Relaxed structures from a DFT study of these cases:
- the reaction Al* + F* + CH3OH(g) → Al(OCH3)* + HF(g) at a top Al atom (originally bonded to 2 O and 2 F) on amorphous Al2O3 with 7.2 F per nm²
- the reaction Al(OCH3)* + 2 F* → Al vacancy + AlF2(OCH3)(g) at a top Al atom (originally bonded to 2 O and 2 F) on amorphous Al2O3 with 7.2 F per nm²
- the reaction Al* + 3 F* → Al vacancy + AlF3(g) at a top Al atom (originally bonded to 2 O and 2 F) on amorphous Al2O3 with 7.2 F per nm²
- the reaction Al* + 3 F* + CH3OH(g) → Al vacancy + AlF2(OCH3)(g) + HF(g) at a top Al atom (originally bonded to 2 O and 2 F) on amorphous Al2O3 with 7.2 F per nm²
- gaseous AlF2(OCH3)
- the reaction Al* + F* + Si(CH3)3(OCH3)(g) → Al(OCH3)* + SiF(CH3)3(g) at a top Al atom (originally bonded to 2 O and 2 F) on amorphous Al2O3 with 7.2 F per nm²
- the reaction Al* + 3 F* + Si(CH3)3(OCH3)(g) → Al vacancy + AlF2(OCH3)(g) + SiF(CH3)3(g) at a top Al atom (originally bonded to 2 O and 2 F) on amorphous Al2O3 with 7.2 F per nm²
- a top Al atom (originally bonded to 2 O and 2 F) carrying 1 OCH3 (the surface has 1 F fewer) on amorphous Al2O3 with 7.2 F per nm²

They can include metastable forms and reference structures, such as a clean host or a free molecule. Learned potentials proposed many of the starting structures, and made any amorphous part.

A slab (Al36CF7H9O54), relaxed in r2SCAN+rVV10 with the first 52 atoms held:
107
Lattice="10.3634 0 0 -0.0736 10.699 0 0 0 30" pbc="T T F"
H 0.559 4.656 6
H 9.607 0.713 6.199
H 5.632 10.403 6.731
O 0.467 5.129 6.829
O 9.748 10.666 6.761
H 9.216 6.821 7.071
O 5.081 10.394 7.52
H 5.85 3.325 7.611
H 1.074 0.032 7.696
O 8.667 6.339 7.703
O 9.895 2.857 7.856
O 7.309 9.059 7.923
O 7.394 1.112 8.008
O 5.21 2.731 8.013
O 2.407 3.369 8.13
Al 9.449 4.684 8.081
Al 1.776 5.05 8.104
O 2.843 6.349 8.106
Al 8.641 10.293 8.097
O 1.708 0.529 8.281
Al 1.059 2.227 8.485
Al 5.694 1.061 8.626
O 7.882 4.029 8.639
O 9.609 8.793 8.656
Al 8.473 2.212 8.85
Al 5.698 9.097 8.78
Al 8.071 7.672 8.858
O 3.776 9.044 9.201
Al 3.864 3.176 9.336
O 0.419 4.942 9.326
O 9.387 0.712 9.424
Al 3.141 7.388 9.432
O 4.031 1.361 9.509
O 6.329 7.542 9.528
Al 2.936 10.63 9.5
O 5.972 10.427 9.972
Al 6.879 4.149 10.114
O 0.801 2.328 10.245
O 5.134 4.168 10.174
Al 10.305 8.272 10.16
O 1.593 7.613 10.329
O 9.011 7.104 10.36
O 7.605 2.534 10.503
O 2.728 4.054 10.619
Al 0.226 0.58 10.739
O 4.096 6.629 10.674
Al 0.954 4.024 10.781
O 1.936 10.629 10.955
O 7.274 5.504 11.122
Al 5.875 6.843 11.183
O 9.971 9.604 11.252
Al 4.009 4.947 11.604
Al 8.88 5.889 11.671
Al 5.921 10.143 11.66
O 10.056 4.539 11.889
Al 8.115 1.852 12.07
Al 1.956 7.368 12.06
O 6.356 8.453 12.186
O 9.804 1.224 12.281
O 2.357 5.774 12.442
O 6.981 0.588 12.55
O 5.294 5.87 12.574
O 4.453 10.592 12.59
Al 2.619 10.455 12.683
O 0.274 7.58 12.81
O 2.859 8.535 13.036
Al 10.017 9.268 12.952
O 8.049 3.245 13.128
O 3.718 3.942 13.148
O 2.366 1.501 13.276
O 8.763 5.957 13.499
O 0.991 10.189 13.537
Al 0.615 1.217 13.735
Al 9.644 4.145 13.699
Al 6.956 8.589 13.901
Al 5.534 0.55 13.979
Al 2.485 4.936 14.037
O 8.647 9.194 14.034
O 5.507 2.303 14.068
Al 3.674 2.447 14.089
Al 5.256 5.889 14.285
O 0.106 2.739 14.388
O 0.746 5.188 14.399
Al 10.299 6.715 14.367
Al 7.008 3.108 14.587
O 6.575 7.09 14.72
Al 2.951 7.912 14.705
O 3.58 6.254 14.797
O 6.411 10.023 14.784
F 4.01 0.802 15.002
O 6.281 4.687 15.047
Al 7.781 5.736 15.077
F 1.255 7.67 15.207
F 2.79 3.488 15.268
O 10.001 0.582 15.437
O 7.815 1.695 15.411
O 8.653 4.163 15.371
Al 8.1 10.595 15.387
F 9.137 6.803 15.736
F 3.697 8.945 15.73
Al 9.41 2.494 15.83
H 1.567 0.239 16.179
H 0.375 9.556 16.297
C 0.466 10.633 16.39
F 8.182 9.785 16.833
H 0.259 0.244 17.392
F 9.945 2.59 17.387

A slab (Al36CF7H9O54), relaxed in r2SCAN+rVV10 with the first 52 atoms held:
107
Lattice="10.3634 0 0 -0.0736 10.699 0 0 0 30" pbc="T T F"
H 0.559 4.656 6
H 9.607 0.713 6.199
H 5.632 10.403 6.731
O 0.467 5.129 6.829
O 9.748 10.666 6.761
H 9.216 6.821 7.071
O 5.081 10.394 7.52
H 5.85 3.325 7.611
H 1.074 0.032 7.696
O 8.667 6.339 7.703
O 9.895 2.857 7.856
O 7.309 9.059 7.923
O 7.394 1.112 8.008
O 5.21 2.731 8.013
O 2.407 3.369 8.13
Al 9.449 4.684 8.081
Al 1.776 5.05 8.104
O 2.843 6.349 8.106
Al 8.641 10.293 8.097
O 1.708 0.529 8.281
Al 1.059 2.227 8.485
Al 5.694 1.061 8.626
O 7.882 4.029 8.639
O 9.609 8.793 8.656
Al 8.473 2.212 8.85
Al 5.698 9.097 8.78
Al 8.071 7.672 8.858
O 3.776 9.044 9.201
Al 3.864 3.176 9.336
O 0.419 4.942 9.326
O 9.387 0.712 9.424
Al 3.141 7.388 9.432
O 4.031 1.361 9.509
O 6.329 7.542 9.528
Al 2.936 10.63 9.5
O 5.972 10.427 9.972
Al 6.879 4.149 10.114
O 0.801 2.328 10.245
O 5.134 4.168 10.174
Al 10.305 8.272 10.16
O 1.593 7.613 10.329
O 9.011 7.104 10.36
O 7.605 2.534 10.503
O 2.728 4.054 10.619
Al 0.226 0.58 10.739
O 4.096 6.629 10.674
Al 0.954 4.024 10.781
O 1.936 10.629 10.955
O 7.274 5.504 11.122
Al 5.875 6.843 11.183
O 9.971 9.604 11.252
Al 4.009 4.947 11.604
Al 5.928 10.1 11.648
Al 8.889 5.881 11.684
O 10.04 4.491 11.91
Al 1.971 7.348 12.041
Al 8.092 1.852 12.071
O 9.805 1.289 12.226
O 6.368 8.445 12.211
O 2.357 5.756 12.421
O 6.989 0.552 12.537
O 5.284 5.883 12.58
O 4.459 10.557 12.58
O 0.311 7.517 12.72
Al 2.617 10.447 12.685
Al 10.047 9.202 12.947
O 2.791 8.566 13.048
O 2.384 1.532 13.197
O 8.027 3.178 13.199
O 3.705 3.974 13.169
O 8.699 5.907 13.504
Al 0.645 1.317 13.573
O 0.911 10.272 13.593
Al 9.61 4.12 13.778
Al 5.571 0.554 13.914
Al 7.051 8.566 13.928
O 5.493 2.308 13.975
Al 2.426 4.959 14.033
O 8.792 8.658 13.988
Al 3.675 2.464 14.064
Al 5.199 5.943 14.292
Al 10.146 6.797 14.324
O 0.672 5.222 14.387
O -0.007 2.599 14.518
Al 6.919 3.163 14.615
Al 2.852 7.937 14.726
O 3.509 6.29 14.794
O 6.519 7.114 14.763
O 6.515 10.065 14.8
F 4.031 0.802 14.951
O 6.198 4.721 15.062
Al 7.722 5.739 15.102
F 2.723 3.463 15.237
F 1.146 7.724 15.179
O 8.595 4.162 15.391
O 7.498 1.894 15.732
F 3.611 8.978 15.736
F 9.074 6.723 15.803
O 9.448 0.477 15.88
Al 7.675 0.155 16.016
Al 9.252 2.47 15.965
H 1.058 0.024 16.358
H 10.184 9.403 16.602
C -0.024 10.477 16.697
F 9.874 2.68 17.479
F 7.345 10.11 17.46
H 10.299 0.079 17.737

A slab (Al36CF7H9O54), relaxed in r2SCAN+rVV10 with the first 52 atoms held:
107
Lattice="10.3634 0 0 -0.0736 10.699 0 0 0 30" pbc="T T F"
H 0.559 4.656 6
H 9.607 0.713 6.199
H 5.632 10.403 6.731
O 0.467 5.129 6.829
O 9.748 10.666 6.761
H 9.216 6.821 7.071
O 5.081 10.394 7.52
H 5.85 3.325 7.611
H 1.074 0.032 7.696
O 8.667 6.339 7.703
O 9.895 2.857 7.856
O 7.309 9.059 7.923
O 7.394 1.112 8.008
O 5.21 2.731 8.013
O 2.407 3.369 8.13
Al 9.449 4.684 8.081
Al 1.776 5.05 8.104
O 2.843 6.349 8.106
Al 8.641 10.293 8.097
O 1.708 0.529 8.281
Al 1.059 2.227 8.485
Al 5.694 1.061 8.626
O 7.882 4.029 8.639
O 9.609 8.793 8.656
Al 8.473 2.212 8.85
Al 5.698 9.097 8.78
Al 8.071 7.672 8.858
O 3.776 9.044 9.201
Al 3.864 3.176 9.336
O 0.419 4.942 9.326
O 9.387 0.712 9.424
Al 3.141 7.388 9.432
O 4.031 1.361 9.509
O 6.329 7.542 9.528
Al 2.936 10.63 9.5
O 5.972 10.427 9.972
Al 6.879 4.149 10.114
O 0.801 2.328 10.245
O 5.134 4.168 10.174
Al 10.305 8.272 10.16
O 1.593 7.613 10.329
O 9.011 7.104 10.36
O 7.605 2.534 10.503
O 2.728 4.054 10.619
Al 0.226 0.58 10.739
O 4.096 6.629 10.674
Al 0.954 4.024 10.781
O 1.936 10.629 10.955
O 7.274 5.504 11.122
Al 5.875 6.843 11.183
O 9.971 9.604 11.252
Al 4.009 4.947 11.604
Al 5.927 10.101 11.649
Al 8.889 5.881 11.683
O 10.04 4.492 11.91
Al 1.972 7.348 12.041
Al 8.092 1.852 12.071
O 9.805 1.288 12.227
O 6.365 8.445 12.212
O 2.358 5.757 12.421
O 6.988 0.553 12.538
O 5.284 5.882 12.58
O 4.459 10.558 12.58
O 0.312 7.518 12.72
Al 2.616 10.447 12.686
Al 10.046 9.202 12.947
O 2.792 8.566 13.048
O 2.383 1.531 13.2
O 8.027 3.178 13.199
O 3.704 3.972 13.168
O 8.7 5.907 13.503
Al 0.644 1.315 13.576
O 0.912 10.27 13.594
Al 9.61 4.12 13.776
Al 5.57 0.554 13.916
Al 7.05 8.567 13.927
O 5.493 2.308 13.976
Al 2.428 4.958 14.033
O 8.791 8.661 13.986
Al 3.675 2.463 14.065
Al 5.201 5.943 14.292
Al 10.149 6.794 14.323
O 0.673 5.221 14.385
O -0.005 2.602 14.516
Al 6.919 3.163 14.615
Al 2.855 7.936 14.725
O 3.511 6.289 14.793
O 6.52 7.115 14.762
O 6.515 10.066 14.801
F 4.03 0.801 14.952
O 6.2 4.721 15.061
Al 7.723 5.74 15.101
F 2.725 3.462 15.238
F 1.15 7.72 15.178
O 8.596 4.163 15.391
O 7.5 1.895 15.733
F 3.616 8.976 15.735
F 9.076 6.723 15.801
O 9.454 0.481 15.871
Al 7.682 0.156 16.011
Al 9.254 2.474 15.964
H 1.066 0.122 16.414
H 10.269 9.42 16.524
C -0.012 10.493 16.689
F 9.878 2.68 17.478
F 7.363 10.111 17.458
H 10.249 0.022 17.739

A slab (Al36CF7H9O54), relaxed in r2SCAN+rVV10 with the first 52 atoms held:
107
Lattice="10.3634 0 0 -0.0736 10.699 0 0 0 30" pbc="T T F"
H 0.559 4.656 6
H 9.607 0.713 6.199
H 5.632 10.403 6.731
O 0.467 5.129 6.829
O 9.748 10.666 6.761
H 9.216 6.821 7.071
O 5.081 10.394 7.52
H 5.85 3.325 7.611
H 1.074 0.032 7.696
O 8.667 6.339 7.703
O 9.895 2.857 7.856
O 7.309 9.059 7.923
O 7.394 1.112 8.008
O 5.21 2.731 8.013
O 2.407 3.369 8.13
Al 9.449 4.684 8.081
Al 1.776 5.05 8.104
O 2.843 6.349 8.106
Al 8.641 10.293 8.097
O 1.708 0.529 8.281
Al 1.059 2.227 8.485
Al 5.694 1.061 8.626
O 7.882 4.029 8.639
O 9.609 8.793 8.656
Al 8.473 2.212 8.85
Al 5.698 9.097 8.78
Al 8.071 7.672 8.858
O 3.776 9.044 9.201
Al 3.864 3.176 9.336
O 0.419 4.942 9.326
O 9.387 0.712 9.424
Al 3.141 7.388 9.432
O 4.031 1.361 9.509
O 6.329 7.542 9.528
Al 2.936 10.63 9.5
O 5.972 10.427 9.972
Al 6.879 4.149 10.114
O 0.801 2.328 10.245
O 5.134 4.168 10.174
Al 10.305 8.272 10.16
O 1.593 7.613 10.329
O 9.011 7.104 10.36
O 7.605 2.534 10.503
O 2.728 4.054 10.619
Al 0.226 0.58 10.739
O 4.096 6.629 10.674
Al 0.954 4.024 10.781
O 1.936 10.629 10.955
O 7.274 5.504 11.122
Al 5.875 6.843 11.183
O 9.971 9.604 11.252
Al 4.009 4.947 11.604
Al 8.889 5.892 11.679
Al 5.91 10.121 11.65
O 10.035 4.496 11.904
Al 1.989 7.334 12.037
Al 8.094 1.86 12.081
O 9.794 1.278 12.243
O 6.341 8.454 12.201
O 2.367 5.736 12.418
O 6.953 0.589 12.541
O 5.286 5.869 12.578
O 4.434 10.578 12.574
O 0.32 7.494 12.7
Al 2.588 10.453 12.691
Al 10.047 9.174 12.93
O 2.829 8.536 13.039
O 8.032 3.184 13.237
O 3.717 3.946 13.184
O 2.306 1.516 13.273
O 8.698 5.896 13.5
O 0.95 10.198 13.547
Al 0.534 1.221 13.695
Al 9.63 4.155 13.745
Al 5.524 0.526 13.937
Al 7.028 8.542 13.905
O 8.773 8.583 13.928
Al 2.425 4.947 14.033
O 5.476 2.272 14.107
Al 3.625 2.437 14.096
Al 5.189 5.9 14.289
Al 10.14 6.825 14.32
O 0.674 5.249 14.385
O 0.01 2.663 14.541
Al 6.924 3.126 14.642
Al 2.867 7.921 14.717
O 3.507 6.261 14.798
O 6.488 7.104 14.751
O 6.532 10.062 14.765
F 9.494 0.314 14.936
F 3.984 0.736 14.953
O 6.23 4.704 15.065
Al 7.715 5.782 15.089
F 1.154 7.741 15.172
F 2.712 3.475 15.262
O 8.639 4.267 15.451
Al 7.928 0.109 15.737
O 7.698 1.883 15.734
F 3.689 8.914 15.728
F 9.063 6.769 15.794
Al 9.298 2.721 15.974
O 8.063 9.91 17.134
F 9.984 2.342 17.416
H 9.919 9.053 17.475
C 9.166 9.67 17.98
H 9.641 10.6 18.304
H 8.825 9.129 18.866
